Relaxed crystal structures

Sr2FePtO6 (R-3), relaxed in r2SCAN:
{"group": "R-3", "cell": {"a": 5.58, "c": 13.485}, "sites": [["Sr", "6c", 0, 0, 0.2502], ["Fe", "3a", 0, 0, 0], ["Pt", "3b", 0, 0, 0.5], ["O", "18f", -0.0006, 0.4571, 0.2505]]}

Sr2ReTcO6 (R-3), relaxed in r2SCAN:
{"group": "R-3", "cell": {"a": 5.628, "c": 13.593}, "sites": [["Sr", "6c", 0, 0, 0.25], ["Tc", "3a", 0, 0, 0], ["Re", "3b", 0, 0, 0.5], ["O", "18f", 0.0009, 0.4548, 0.2498]]}

Sr2MnTcO6 (R-3), relaxed in r2SCAN:
{"group": "R-3", "cell": {"a": 5.488, "c": 13.376}, "sites": [["Sr", "6c", 0, 0, 0.2501], ["Tc", "3a", 0, 0, 0], ["Mn", "3b", 0, 0, 0.5], ["O", "18f", 0.0082, 0.4766, 0.2481]]}

Sr3Ru2Tc2O12 (P-4), relaxed in r2SCAN:
{"group": "P-4", "cell": {"a": 5.5, "c": 7.803}, "sites": [["Sr", "1b", 0, 0, 0.5], ["Sr", "1c", 0.5, 0.5, 0], ["Sr", "1d", 0.5, 0.5, 0.5], ["Tc", "2g", 0, 0.5, 0.7573], ["Ru", "2g", 0, 0.5, 0.2444], ["O", "2g", 0, 0.5, 0.0011], ["O", "2g", 0, 0.5, 0.4998], ["O", "4h", 0.2808, 0.7202, 0.7456], ["O", "4h", 0.7673, 0.7685, 0.7435]]}

Sr3Os2Tc2O12 (P-4), relaxed in r2SCAN:
{"group": "P-4", "cell": {"a": 5.52, "c": 7.836}, "sites": [["Sr", "1b", 0, 0, 0.5], ["Sr", "1c", 0.5, 0.5, 0], ["Sr", "1d", 0.5, 0.5, 0.5], ["Tc", "2g", 0, 0.5, 0.7568], ["Os", "2g", 0, 0.5, 0.2448], ["O", "2g", 0, 0.5, 0.0022], ["O", "2g", 0, 0.5, 0.4983], ["O", "4h", 0.2821, 0.7216, 0.7455], ["O", "4h", 0.7659, 0.7698, 0.7431]]}
